Relaxed structures from a DFT study of an adlayer of N(CH3)2 on Al-terminated θ-CuAl2(001)

They can include metastable forms and reference structures, such as a clean host or a free molecule. Learned potentials proposed many of the starting structures, and made any amorphous part.

A slab (Al64C14Cu24H42N7), relaxed in rev-vdW-DF2 with the first 48 atoms held:
151
Lattice="12.0884 0 0 0 12.0884 0 0 0 25" pbc="T T F"
Al 3.979 0.957 6
Al 10.023 0.957 6
Al 0.957 2.065 6
Al 7.001 2.065 6
Al 5.088 3.979 6
Al 11.132 3.979 6
Al 2.065 5.088 6
Al 8.11 5.088 6
Al 3.979 7.001 6
Al 10.023 7.001 6
Al 0.957 8.11 6
Al 7.001 8.11 6
Al 5.088 10.023 6
Al 11.132 10.023 6
Al 2.065 11.132 6
Al 8.11 11.132 6
Cu 0 0 7.218
Cu 6.044 0 7.218
Cu 3.022 3.022 7.218
Cu 9.066 3.022 7.218
Cu 0 6.044 7.218
Cu 6.044 6.044 7.218
Cu 3.022 9.066 7.218
Cu 9.066 9.066 7.218
Al 2.065 0.957 8.435
Al 8.11 0.957 8.435
Al 5.088 2.065 8.435
Al 11.132 2.065 8.435
Al 0.957 3.979 8.435
Al 7.001 3.979 8.435
Al 3.979 5.088 8.435
Al 10.023 5.088 8.435
Al 2.065 7.001 8.435
Al 8.11 7.001 8.435
Al 5.088 8.11 8.435
Al 11.132 8.11 8.435
Al 0.957 10.023 8.435
Al 7.001 10.023 8.435
Al 3.979 11.132 8.435
Al 10.023 11.132 8.435
Cu 0 0 9.653
Cu 6.044 0 9.653
Cu 3.022 3.022 9.653
Cu 9.066 3.022 9.653
Cu 0 6.044 9.653
Cu 6.044 6.044 9.653
Cu 3.022 9.066 9.653
Cu 9.066 9.066 9.653
Al 3.959 0.9 10.684
Al 10.039 0.936 10.718
Al 2.043 5.096 10.678
Al 3.901 6.992 10.717
Al 9.99 7.003 10.734
Al 2.047 11.112 10.713
Al 5.107 3.922 10.825
Al 0.936 8.13 10.822
Al 6.96 8.107 10.776
Al 8.161 11.137 10.792
Al 0.936 2.085 10.874
Al 7.027 2.094 10.872
Al 11.104 4.031 10.887
Al 8.035 5.082 10.861
Al 11.086 10.028 10.877
Al 5.041 10.079 10.863
Cu 3.022 2.948 12.108
Cu 5.914 6.021 12.063
Cu 9.06 9.01 12.144
Cu 3.006 9.114 12.148
Cu 6.19 0.003 12.181
Cu 12.009 0.041 12.216
Cu 0.007 6.126 12.175
Cu 8.962 3.143 12.326
Al 3.695 5.278 12.83
Al 2.405 0.568 12.868
Al 8.505 0.766 12.929
Al 9.796 5.455 12.92
Al 6.915 9.85 12.923
Al 0.893 9.97 12.922
Al 5.157 2.072 12.972
Al 11.221 2.268 12.969
Al 5.01 8.114 12.998
Al 1.179 4.235 13.137
Al 7.746 7.1 13.398
Al 11.077 8.035 13.351
Al 1.913 7.266 13.522
Al 6.987 4.463 13.615
Al 10.338 10.554 13.621
Al 4.386 11.061 13.706
N 0.149 3.204 14.523
N 5.879 3.053 14.589
N 9.219 11.895 14.594
H 1.727 1.806 14.777
H 7.606 1.87 14.896
H 11.07 4.937 14.947
H 10.892 1.038 14.975
H 4.14 4.259 14.978
H 7.926 10.245 15.005
N 7.205 5.933 15.065
H 5.144 6.505 15.096
N 10.709 9.13 15.082
C 6.707 2.18 15.448
C 1.012 2.375 15.39
C 11.323 3.966 15.406
N 2.068 7.255 15.376
H 8.769 8.296 15.353
H 0.596 9.858 15.445
C 8.149 11.252 15.393
H 7.213 11.818 15.374
C 10.023 0.635 15.514
C 4.744 3.471 15.452
H 1.454 5.259 15.535
H 3.023 9.127 15.544
H 10.386 3.418 15.596
N 4.487 11.1 15.571
H 2.839 0.311 15.708
H 4.078 2.614 15.656
H 9.181 5.452 15.653
H 6.135 1.29 15.761
C 6.008 6.43 15.775
H 9.441 1.47 15.938
C 9.673 8.531 15.938
H 5.989 9.655 15.874
H 0.431 1.661 15.999
C 11.826 9.441 15.995
H 1.592 3.015 16.079
C 8.195 5.609 16.107
C 1.8 6.088 16.172
H 6.202 7.43 16.204
C 2.768 8.247 16.153
H 10.407 0.024 16.35
H 7.035 2.72 16.355
H 5.115 3.848 16.419
H 11.806 4.178 16.373
H 10.057 7.598 16.383
H 8.469 11.129 16.44
C 3.52 11.836 16.361
H 0.08 8.532 16.516
C 5.335 10.325 16.451
H 5.727 5.766 16.611
H 3.713 7.834 16.569
H 7.908 4.694 16.659
H 2.708 5.734 16.712
H 8.274 6.421 16.849
H 9.385 9.197 16.772
H 11.509 10.18 16.756
H 1.019 6.263 16.948
H 2.18 8.594 17.032
H 2.9 11.162 16.995
H 4.011 0.468 17.054
H 4.741 9.695 17.145
H 5.97 10.972 17.096

A slab (Al64C14Cu24H42N7), relaxed in rev-vdW-DF2 with the first 48 atoms held:
151
Lattice="12.0884 0 0 0 12.0884 0 0 0 25" pbc="T T F"
Al 3.979 0.957 6
Al 10.023 0.957 6
Al 0.957 2.065 6
Al 7.001 2.065 6
Al 5.088 3.979 6
Al 11.132 3.979 6
Al 2.065 5.088 6
Al 8.11 5.088 6
Al 3.979 7.001 6
Al 10.023 7.001 6
Al 0.957 8.11 6
Al 7.001 8.11 6
Al 5.088 10.023 6
Al 11.132 10.023 6
Al 2.065 11.132 6
Al 8.11 11.132 6
Cu 0 0 7.218
Cu 6.044 0 7.218
Cu 3.022 3.022 7.218
Cu 9.066 3.022 7.218
Cu 0 6.044 7.218
Cu 6.044 6.044 7.218
Cu 3.022 9.066 7.218
Cu 9.066 9.066 7.218
Al 2.065 0.957 8.435
Al 8.11 0.957 8.435
Al 5.088 2.065 8.435
Al 11.132 2.065 8.435
Al 0.957 3.979 8.435
Al 7.001 3.979 8.435
Al 3.979 5.088 8.435
Al 10.023 5.088 8.435
Al 2.065 7.001 8.435
Al 8.11 7.001 8.435
Al 5.088 8.11 8.435
Al 11.132 8.11 8.435
Al 0.957 10.023 8.435
Al 7.001 10.023 8.435
Al 3.979 11.132 8.435
Al 10.023 11.132 8.435
Cu 0 0 9.653
Cu 6.044 0 9.653
Cu 3.022 3.022 9.653
Cu 9.066 3.022 9.653
Cu 0 6.044 9.653
Cu 6.044 6.044 9.653
Cu 3.022 9.066 9.653
Cu 9.066 9.066 9.653
Al 3.978 0.922 10.687
Al 2.094 5.152 10.693
Al 6.925 8.143 10.673
Al 11.216 9.979 10.672
Al 2.098 11.123 10.718
Al 10.018 0.924 10.796
Al 6.98 2.027 10.815
Al 0.962 2.127 10.797
Al 5.073 3.915 10.839
Al 11.161 3.994 10.783
Al 8.079 5.081 10.844
Al 9.954 6.989 10.802
Al 4.022 7.067 10.845
Al 5.008 10.057 10.829
Al 1.071 8.083 10.916
Al 8.131 11.109 10.859
Cu 0.026 0.107 12.102
Cu 2.982 3.054 12.113
Cu 12.034 6.133 12.149
Cu 9.017 9.057 12.1
Cu 9.073 2.996 12.222
Cu 5.981 5.92 12.163
Cu 6.098 12.004 12.186
Cu 3.137 9.02 12.327
Al 2.288 0.708 12.83
Al 11.357 2.308 12.915
Al 9.883 5.226 12.931
Al 3.685 5.342 12.908
Al 11.233 8.317 12.901
Al 6.658 9.668 12.903
Al 8.348 0.747 12.977
Al 6.803 3.694 12.976
Al 7.845 7.159 13.099
Al 1.039 10.155 13.06
Al 10.37 10.853 13.141
Al 4.774 1.722 13.167
Al 1.193 4.379 13.216
Al 1.828 7.238 13.634
Al 4.152 11.031 13.657
Al 5.043 7.693 13.825
N 5.808 2.744 14.531
N 0.186 3.242 14.533
N 8.911 6.145 14.48
N 9.334 11.828 14.53
H 1.913 2.033 14.796
H 7.907 10.274 14.813
H 7.007 1.018 14.867
H 10.837 1.194 14.863
H 8.186 4.181 14.901
H 4.527 4.428 14.871
H 10.696 7.265 14.903
H 10.982 4.865 15
C 8.081 5.211 15.291
H 7.017 5.498 15.283
C 10.148 0.563 15.439
C 6.58 1.861 15.431
C 1.085 2.443 15.392
C 5.009 3.61 15.426
C 11.277 3.891 15.415
C 9.728 7.009 15.372
N 1.47 7.528 15.434
C 8.544 10.944 15.408
H 10.373 3.275 15.546
H 1.933 9.579 15.459
N 4.145 11.265 15.506
H 2.217 0.017 15.578
N 5.322 7.353 15.647
H 9.22 7.949 15.633
H 7.158 8.378 15.766
H 0.559 1.611 15.89
H 7.386 2.413 15.947
H 4.222 3.029 15.938
H 1.248 5.489 15.861
H 5.938 10.257 15.874
H 3.579 6.227 15.979
H 9.216 10.315 16.022
H 9.512 1.206 16.073
C 1.488 8.804 16.105
H 7.904 11.526 16.091
H 10.761 12.009 16.099
H 5.912 1.423 16.192
H 1.532 3.084 16.174
H 5.653 4.067 16.195
C 3.059 11.87 16.244
H 8.43 5.192 16.335
C 1.112 6.471 16.345
H 9.967 6.478 16.306
H 11.709 4.087 16.409
C 6.459 7.821 16.409
H 0.471 9.153 16.404
C 5.116 10.727 16.422
C 4.391 6.701 16.542
H 0.06 6.535 16.698
H 3.369 0.723 16.756
H 7.018 6.981 16.873
H 2.102 8.766 17.03
H 2.678 11.194 17.038
H 4.668 9.96 17.089
H 5.544 11.509 17.091
H 4.896 5.927 17.159
H 6.164 8.483 17.248
H 1.745 6.48 17.258
H 3.933 7.417 17.26

A slab (Al64C14Cu24H42N7), relaxed in rev-vdW-DF2 with the first 48 atoms held:
151
Lattice="12.0884 0 0 0 12.0884 0 0 0 25" pbc="T T F"
Al 3.979 0.957 6
Al 10.023 0.957 6
Al 0.957 2.065 6
Al 7.001 2.065 6
Al 5.088 3.979 6
Al 11.132 3.979 6
Al 2.065 5.088 6
Al 8.11 5.088 6
Al 3.979 7.001 6
Al 10.023 7.001 6
Al 0.957 8.11 6
Al 7.001 8.11 6
Al 5.088 10.023 6
Al 11.132 10.023 6
Al 2.065 11.132 6
Al 8.11 11.132 6
Cu 0 0 7.218
Cu 6.044 0 7.218
Cu 3.022 3.022 7.218
Cu 9.066 3.022 7.218
Cu 0 6.044 7.218
Cu 6.044 6.044 7.218
Cu 3.022 9.066 7.218
Cu 9.066 9.066 7.218
Al 2.065 0.957 8.435
Al 8.11 0.957 8.435
Al 5.088 2.065 8.435
Al 11.132 2.065 8.435
Al 0.957 3.979 8.435
Al 7.001 3.979 8.435
Al 3.979 5.088 8.435
Al 10.023 5.088 8.435
Al 2.065 7.001 8.435
Al 8.11 7.001 8.435
Al 5.088 8.11 8.435
Al 11.132 8.11 8.435
Al 0.957 10.023 8.435
Al 7.001 10.023 8.435
Al 3.979 11.132 8.435
Al 10.023 11.132 8.435
Cu 0 0 9.653
Cu 6.044 0 9.653
Cu 3.022 3.022 9.653
Cu 9.066 3.022 9.653
Cu 0 6.044 9.653
Cu 6.044 6.044 9.653
Cu 3.022 9.066 9.653
Cu 9.066 9.066 9.653
Al 8.168 5.102 10.647
Al 3.926 6.987 10.681
Al 10.052 6.989 10.704
Al 8.159 11.152 10.659
Al 10.068 0.939 10.752
Al 3.936 0.95 10.756
Al 5.134 3.988 10.834
Al 11.133 3.97 10.846
Al 2.018 5.09 10.806
Al 11.11 10.03 10.839
Al 2.054 11.156 10.765
Al 7.002 2.047 10.904
Al 0.997 2.073 10.89
Al 0.969 8.062 10.861
Al 6.978 8.132 10.884
Al 5.082 10.026 10.904
Cu 9.104 2.924 12.12
Cu 3.02 3.092 12.112
Cu 6.103 6.051 12.116
Cu 9.051 9.039 12.12
Cu 0.058 0 12.191
Cu 5.93 0.049 12.205
Cu 12.033 5.988 12.236
Cu 3.012 9.07 12.195
Al 8.477 6.66 12.822
Al 8.414 0.57 12.873
Al 3.778 5.42 12.867
Al 0.83 9.878 12.929
Al 11.203 2.118 12.992
Al 5.106 2.279 13.014
Al 7.248 4.082 13.047
Al 7.057 10.085 13.027
Al 3.623 11.401 12.972
Al 5.02 8.029 13.102
Al 11.078 8.063 13.056
Al 0.987 4.09 13.336
Al 1.799 1.572 13.649
Al 1.832 7.164 13.59
Al 10.198 10.805 13.611
Al 10.087 4.667 13.752
N 6.232 3.149 14.504
N 6.111 9.032 14.489
N 2.747 0.13 14.674
H 6.895 1.132 14.755
H 7.47 7.411 14.761
H 4.572 10.429 14.868
H 0.893 11.151 14.906
N 1.569 3.087 15.022
H 3.586 3.672 14.977
H 5.35 5.05 14.968
H 4.422 1.353 15.175
C 6.923 2.096 15.288
C 7.003 8.219 15.344
N 1.844 7.13 15.448
C 5.408 9.954 15.399
H 7.968 2.36 15.485
C 5.897 4.235 15.466
H 9.578 6.87 15.543
N 10.27 10.765 15.463
C 1.832 11.341 15.454
H 9.559 0.644 15.61
H 11.773 2.362 15.646
N 9.75 4.761 15.599
H 3.894 7.565 15.57
C 3.697 0.687 15.663
C 2.732 3.733 15.658
H 11.948 6.503 15.686
H 11.019 8.817 15.687
H 2.306 10.377 15.707
H 7.805 8.835 15.787
H 6.088 10.743 15.77
H 6.827 4.66 15.885
H 2.53 4.797 15.863
C 0.575 2.841 16.075
H 9.835 2.724 16.155
C 3.012 7.449 16.226
H 6.424 7.744 16.157
H 4.254 11.982 16.183
H 6.412 1.953 16.258
H 5.293 3.849 16.303
C 9.495 6.032 16.252
C 0.723 6.803 16.294
H 4.992 9.414 16.265
C 10.733 9.685 16.298
C 9.909 11.915 16.259
H 3.155 1.261 16.428
H 1.541 11.843 16.394
H 2.999 3.242 16.61
C 9.674 3.716 16.595
H 0.268 3.78 16.563
H 8.477 6.065 16.701
H 2.897 8.389 16.813
H 10.765 0.208 16.861
H 0.987 2.169 16.853
H 0.417 7.649 16.946
H 11.624 9.969 16.904
H 0.959 5.957 16.98
H 3.253 6.649 16.963
H 9.956 9.351 17.023
H 9.092 11.685 16.981
H 8.683 3.709 17.099
H 10.207 6.221 17.082
H 10.421 3.852 17.407

A slab (Al64C16Cu24H48N8), relaxed in rev-vdW-DF2 with the first 48 atoms held:
160
Lattice="12.0884 0 0 0 12.0884 0 0 0 25" pbc="T T F"
Al 3.979 0.957 6
Al 10.023 0.957 6
Al 0.957 2.065 6
Al 7.001 2.065 6
Al 5.088 3.979 6
Al 11.132 3.979 6
Al 2.065 5.088 6
Al 8.11 5.088 6
Al 3.979 7.001 6
Al 10.023 7.001 6
Al 0.957 8.11 6
Al 7.001 8.11 6
Al 5.088 10.023 6
Al 11.132 10.023 6
Al 2.065 11.132 6
Al 8.11 11.132 6
Cu 0 0 7.218
Cu 6.044 0 7.218
Cu 3.022 3.022 7.218
Cu 9.066 3.022 7.218
Cu 0 6.044 7.218
Cu 6.044 6.044 7.218
Cu 3.022 9.066 7.218
Cu 9.066 9.066 7.218
Al 2.065 0.957 8.435
Al 8.11 0.957 8.435
Al 5.088 2.065 8.435
Al 11.132 2.065 8.435
Al 0.957 3.979 8.435
Al 7.001 3.979 8.435
Al 3.979 5.088 8.435
Al 10.023 5.088 8.435
Al 2.065 7.001 8.435
Al 8.11 7.001 8.435
Al 5.088 8.11 8.435
Al 11.132 8.11 8.435
Al 0.957 10.023 8.435
Al 7.001 10.023 8.435
Al 3.979 11.132 8.435
Al 10.023 11.132 8.435
Cu 0 0 9.653
Cu 6.044 0 9.653
Cu 3.022 3.022 9.653
Cu 9.066 3.022 9.653
Cu 0 6.044 9.653
Cu 6.044 6.044 9.653
Cu 3.022 9.066 9.653
Cu 9.066 9.066 9.653
Al 3.951 0.896 10.661
Al 2.083 5.135 10.666
Al 8.109 5.112 10.74
Al 3.955 7.027 10.741
Al 10.04 0.939 10.771
Al 0.981 2.095 10.814
Al 6.983 2.069 10.84
Al 5.088 3.962 10.848
Al 11.175 3.973 10.818
Al 9.985 7.027 10.784
Al 0.956 8.143 10.78
Al 5.06 10.024 10.835
Al 2.045 11.099 10.765
Al 8.16 11.107 10.772
Al 7.036 8.047 10.895
Al 11.12 10.096 10.86
Cu 0.046 0.051 12.139
Cu 3.005 3.046 12.086
Cu 12.049 6.102 12.112
Cu 6.104 12.071 12.127
Cu 9.101 2.972 12.202
Cu 6.083 6.033 12.232
Cu 2.973 9.155 12.191
Cu 9.046 9.062 12.282
Al 9.77 5.271 12.832
Al 3.728 5.372 12.846
Al 11.298 8.271 12.844
Al 2.378 0.658 12.86
Al 8.387 0.675 12.877
Al 6.846 9.905 12.928
Al 11.423 2.253 12.966
Al 6.856 3.827 12.977
Al 4.858 1.819 13.081
Al 4.959 8.111 13.064
Al 1.226 4.377 13.155
Al 1.044 10.138 13.364
Al 1.874 7.292 13.538
Al 10.59 10.868 13.604
Al 4.335 11.064 13.736
Al 7.607 7.317 13.886
N 5.804 2.865 14.481
N 0.344 3.258 14.549
N 9.084 5.984 14.516
N 9.235 11.995 14.566
H 7.385 1.515 14.759
H 2.102 2.092 14.844
H 4.213 4.264 14.825
H 10.659 4.337 14.861
H 8.081 10.239 14.933
H 10.788 1.289 15.009
H 11.138 6.478 14.981
H 0.695 0.389 15.114
H 7.332 4.913 15.06
H 9.99 7.819 15.065
N 12.013 10.538 15.051
C 10.11 6.746 15.271
C 9.821 0.965 15.42
C 6.637 2.037 15.365
C 1.37 2.665 15.431
C 4.915 3.626 15.385
H 8.838 4.035 15.417
C 8.374 5.033 15.4
H 5.156 6.637 15.411
N 2.022 7.403 15.393
C 8.322 11.199 15.419
H 9.177 1.851 15.499
C 11.466 3.898 15.451
H 2.58 9.44 15.538
H 1.786 5.341 15.62
H 11.887 8.489 15.632
N 4.554 11.244 15.588
H 7.381 11.722 15.624
N 7.021 7.613 15.671
H 3.201 0.752 15.823
C 0.485 11.66 15.81
H 6.035 1.28 15.888
H 5.886 9.63 15.854
H 4.318 2.934 16.003
H 1.922 3.455 15.968
C 11.642 9.485 16.023
H 7.157 2.659 16.114
H 11.028 3.158 16.144
H 5.502 4.266 16.061
H 11.933 4.685 16.063
C 2.526 8.525 16.148
H 0.91 2.02 16.195
C 1.987 6.234 16.23
C 5.846 6.967 16.207
H 10.571 9.535 16.284
H 1.425 11.357 16.292
C 3.829 0.082 16.424
H 10.001 0.58 16.436
H 8.322 5.419 16.43
H 10.006 6.596 16.355
C 5.344 10.385 16.44
H 8.806 10.966 16.382
H 3.545 8.324 16.522
H 8.682 8.666 16.461
H 11.898 12.016 16.606
H 2.955 6.061 16.755
H 6.101 6.073 16.826
C 7.799 8.105 16.786
H 5.289 7.642 16.886
H 4.514 0.709 17.041
H 1.206 6.295 17.023
H 1.91 8.737 17.046
H 0.116 9.616 16.96
H 6.076 10.967 17.043
H 4.71 9.861 17.186
H 3.179 11.646 17.16
H 7.196 8.777 17.432
H 8.155 7.288 17.461

A slab (Al64C16Cu24H48N8), relaxed in rev-vdW-DF2 with the first 48 atoms held:
160
Lattice="12.0884 0 0 0 12.0884 0 0 0 25" pbc="T T F"
Al 3.979 0.957 6
Al 10.023 0.957 6
Al 0.957 2.065 6
Al 7.001 2.065 6
Al 5.088 3.979 6
Al 11.132 3.979 6
Al 2.065 5.088 6
Al 8.11 5.088 6
Al 3.979 7.001 6
Al 10.023 7.001 6
Al 0.957 8.11 6
Al 7.001 8.11 6
Al 5.088 10.023 6
Al 11.132 10.023 6
Al 2.065 11.132 6
Al 8.11 11.132 6
Cu 0 0 7.218
Cu 6.044 0 7.218
Cu 3.022 3.022 7.218
Cu 9.066 3.022 7.218
Cu 0 6.044 7.218
Cu 6.044 6.044 7.218
Cu 3.022 9.066 7.218
Cu 9.066 9.066 7.218
Al 2.065 0.957 8.435
Al 8.11 0.957 8.435
Al 5.088 2.065 8.435
Al 11.132 2.065 8.435
Al 0.957 3.979 8.435
Al 7.001 3.979 8.435
Al 3.979 5.088 8.435
Al 10.023 5.088 8.435
Al 2.065 7.001 8.435
Al 8.11 7.001 8.435
Al 5.088 8.11 8.435
Al 11.132 8.11 8.435
Al 0.957 10.023 8.435
Al 7.001 10.023 8.435
Al 3.979 11.132 8.435
Al 10.023 11.132 8.435
Cu 0 0 9.653
Cu 6.044 0 9.653
Cu 3.022 3.022 9.653
Cu 9.066 3.022 9.653
Cu 0 6.044 9.653
Cu 6.044 6.044 9.653
Cu 3.022 9.066 9.653
Cu 9.066 9.066 9.653
Al 3.961 0.909 10.666
Al 10.024 0.931 10.739
Al 2.094 5.148 10.662
Al 2.089 11.105 10.74
Al 0.956 2.082 10.849
Al 6.958 2.07 10.817
Al 5.063 3.948 10.813
Al 11.15 3.975 10.839
Al 8.092 5.105 10.772
Al 3.999 7.034 10.766
Al 9.973 7.025 10.771
Al 0.985 8.109 10.835
Al 5.089 9.989 10.779
Al 8.148 11.104 10.785
Al 7.013 8.035 10.86
Al 11.096 10.085 10.896
Cu 3.04 2.997 12.085
Cu 5.998 5.99 12.139
Cu 12.03 6.06 12.126
Cu 6.085 12.029 12.112
Cu 12.049 0.011 12.232
Cu 9.031 3.072 12.201
Cu 3.072 8.977 12.191
Cu 9.086 9.068 12.283
Al 2.315 0.672 12.845
Al 8.364 0.772 12.832
Al 6.833 9.858 12.843
Al 3.668 5.385 12.86
Al 9.748 5.369 12.876
Al 11.286 8.225 12.929
Al 11.275 2.217 12.977
Al 6.707 3.787 12.966
Al 1.188 4.223 13.081
Al 1.085 10.02 13.063
Al 4.816 1.662 13.156
Al 4.998 7.99 13.366
Al 4.17 10.839 13.54
Al 7.541 7.262 13.604
Al 1.71 7.067 13.735
Al 10.527 10.813 13.886
N 9.049 0.056 14.516
N 5.698 2.781 14.548
N 0.24 3.179 14.481
N 8.895 6.13 14.566
H 1.821 1.769 14.826
H 3.941 3.949 14.842
H 10.761 4.545 14.759
H 7.47 1.701 14.861
H 10.055 7.881 14.937
H 7.34 4.749 15.006
H 6.995 11.651 14.981
H 10.799 1.132 15.06
H 5.356 5.653 15.121
N 6.122 7.593 15.053
H 8.143 10.309 15.06
C 8.024 11.381 15.269
C 9.757 1.007 15.402
H 9.29 2.004 15.424
C 1.127 2.415 15.385
C 4.672 3.376 15.43
C 11.498 4.01 15.366
C 8.312 5.065 15.412
C 9.799 6.927 15.426
N 4.02 10.726 15.394
H 0.89 11.491 15.41
C 6.662 2.139 15.451
H 8.953 4.176 15.475
H 3.477 8.684 15.536
H 4.239 0.701 15.624
N 1.492 6.885 15.587
H 6.239 9.644 15.63
H 10.733 6.399 15.651
N 11.113 10.517 15.671
H 2.857 5.3 15.822
C 5.569 6.47 15.816
H 0.018 4.757 15.897
H 0.151 8.493 15.852
H 4.118 2.586 15.967
H 1.731 3.105 15.998
C 6.489 8.65 16.023
H 6.194 1.351 16.06
H 0.537 1.783 16.067
H 7.099 2.877 16.147
H 10.967 3.388 16.108
C 3.519 9.6 16.146
H 5.132 4.02 16.194
C 0.201 11.161 16.207
C 4.044 11.894 16.233
H 4.632 6.771 16.306
H 7.561 8.606 16.281
H 9.813 0.617 16.43
H 8.141 5.438 16.433
C 2.224 5.965 16.423
H 9.3 7.17 16.38
C 0.697 7.74 16.439
H 8.128 11.529 16.354
H 9.452 9.464 16.46
H 2.496 9.792 16.513
H 6.252 6.115 16.606
C 10.335 10.023 16.786
H 3.074 12.059 16.757
H 12.034 12.055 16.826
H 0.757 10.486 16.885
H 1.544 5.333 17.039
H 12.056 7.153 17.041
H 5.93 8.518 16.961
H 4.131 9.392 17.048
H 4.825 11.839 17.026
H 2.869 6.494 17.16
H 1.327 8.268 17.186
H 10.938 9.351 17.431
H 9.98 10.84 17.462

A slab (Al64C16Cu24H48N8), relaxed in rev-vdW-DF2 with the first 48 atoms held:
160
Lattice="12.0884 0 0 0 12.0884 0 0 0 25" pbc="T T F"
Al 3.979 0.957 6
Al 10.023 0.957 6
Al 0.957 2.065 6
Al 7.001 2.065 6
Al 5.088 3.979 6
Al 11.132 3.979 6
Al 2.065 5.088 6
Al 8.11 5.088 6
Al 3.979 7.001 6
Al 10.023 7.001 6
Al 0.957 8.11 6
Al 7.001 8.11 6
Al 5.088 10.023 6
Al 11.132 10.023 6
Al 2.065 11.132 6
Al 8.11 11.132 6
Cu 0 0 7.218
Cu 6.044 0 7.218
Cu 3.022 3.022 7.218
Cu 9.066 3.022 7.218
Cu 0 6.044 7.218
Cu 6.044 6.044 7.218
Cu 3.022 9.066 7.218
Cu 9.066 9.066 7.218
Al 2.065 0.957 8.435
Al 8.11 0.957 8.435
Al 5.088 2.065 8.435
Al 11.132 2.065 8.435
Al 0.957 3.979 8.435
Al 7.001 3.979 8.435
Al 3.979 5.088 8.435
Al 10.023 5.088 8.435
Al 2.065 7.001 8.435
Al 8.11 7.001 8.435
Al 5.088 8.11 8.435
Al 11.132 8.11 8.435
Al 0.957 10.023 8.435
Al 7.001 10.023 8.435
Al 3.979 11.132 8.435
Al 10.023 11.132 8.435
Cu 0 0 9.653
Cu 6.044 0 9.653
Cu 3.022 3.022 9.653
Cu 9.066 3.022 9.653
Cu 0 6.044 9.653
Cu 6.044 6.044 9.653
Cu 3.022 9.066 9.653
Cu 9.066 9.066 9.653
Al 3.957 0.912 10.687
Al 10.007 0.903 10.732
Al 11.156 3.977 10.666
Al 6.96 8.119 10.696
Al 6.934 2.045 10.79
Al 0.976 2.126 10.778
Al 2.082 5.148 10.755
Al 8.18 5.107 10.805
Al 4.029 7.102 10.838
Al 0.996 8.149 10.792
Al 5.03 10.058 10.803
Al 11.129 10.088 10.794
Al 2.065 11.125 10.791
Al 8.103 11.06 10.829
Al 5.029 3.967 10.867
Al 10.061 7.007 10.874
Cu 0.072 0.073 12.083
Cu 9.019 2.966 12.113
Cu 2.938 3.16 12.179
Cu 6.088 5.951 12.154
Cu 0.14 6.141 12.209
Cu 9.075 9.093 12.197
Cu 6.085 11.994 12.173
Cu 3.09 9.202 12.273
Al 11.286 2.273 12.811
Al 8.387 0.665 12.853
Al 2.287 0.849 12.929
Al 6.845 3.747 12.91
Al 3.661 5.476 12.931
Al 11.378 8.403 12.867
Al 6.588 9.555 12.942
Al 8.214 6.905 13.01
Al 4.812 1.813 13.115
Al 10.335 4.865 13.102
Al 1.208 10.321 13.483
Al 1.028 4.096 13.591
Al 1.886 7.426 13.636
Al 10.71 10.967 13.613
Al 4.231 11.181 13.766
Al 5.418 7.415 14.051
N 5.872 2.831 14.447
N 9.265 5.872 14.456
N 9.259 11.985 14.514
H 7.322 1.331 14.709
H 8.194 4.078 14.778
H 4.353 4.277 14.85
H 10.945 7.117 14.818
H 8.218 10.151 14.77
H 10.729 1.367 14.989
N 0.03 10.833 15.103
H 0.738 0.766 15.185
C 6.684 1.974 15.322
C 8.407 5.02 15.31
C 10.028 6.788 15.333
C 8.376 11.099 15.31
C 9.795 0.956 15.402
N 0.882 3.653 15.406
C 5.179 3.76 15.359
H 9.106 1.798 15.529
H 10.88 3.84 15.516
N 1.818 7.707 15.466
H 7.397 11.555 15.495
H 2.845 3.003 15.624
H 7.462 5.519 15.563
H 9.445 7.678 15.619
H 11.473 8.89 15.645
N 4.54 11.405 15.603
H 5.873 4.519 15.736
H 3.199 0.92 15.837
H 3.675 8.701 15.763
H 2.289 9.78 15.793
H 5.883 9.816 15.844
H 6.048 1.317 15.931
H 0.726 5.984 15.905
N 5.664 7.119 15.876
C 0.551 11.996 15.851
H 7.31 2.583 15.996
H 7.449 8.24 15.976
C 2.616 8.757 16.067
C 11.713 9.845 16.121
H 4.765 3.211 16.217
C 2 3.308 16.248
C 11.753 3.711 16.178
H 8.936 4.749 16.24
H 3.857 6.093 16.232
H 10.346 6.268 16.25
H 8.841 10.863 16.283
H 1.489 11.719 16.346
C 3.839 0.261 16.437
H 10.012 0.54 16.397
C 1.175 6.839 16.425
C 5.336 10.548 16.448
H 11.944 0.225 16.644
C 6.766 7.678 16.633
H 10.83 10.207 16.679
H 11.601 2.773 16.756
C 4.718 6.496 16.782
H 1.748 2.458 16.917
H 2.335 4.141 16.906
H 11.741 4.536 16.924
H 0.425 9.675 16.858
H 4.538 0.903 17.021
H 0.378 7.348 17.012
H 7.362 6.89 17.143
H 6.068 11.129 17.055
H 1.89 6.431 17.169
H 2.584 8.694 17.169
H 4.716 9.992 17.182
H 3.211 11.845 17.204
H 5.183 5.674 17.367
H 6.418 8.364 17.432
H 4.334 7.222 17.527
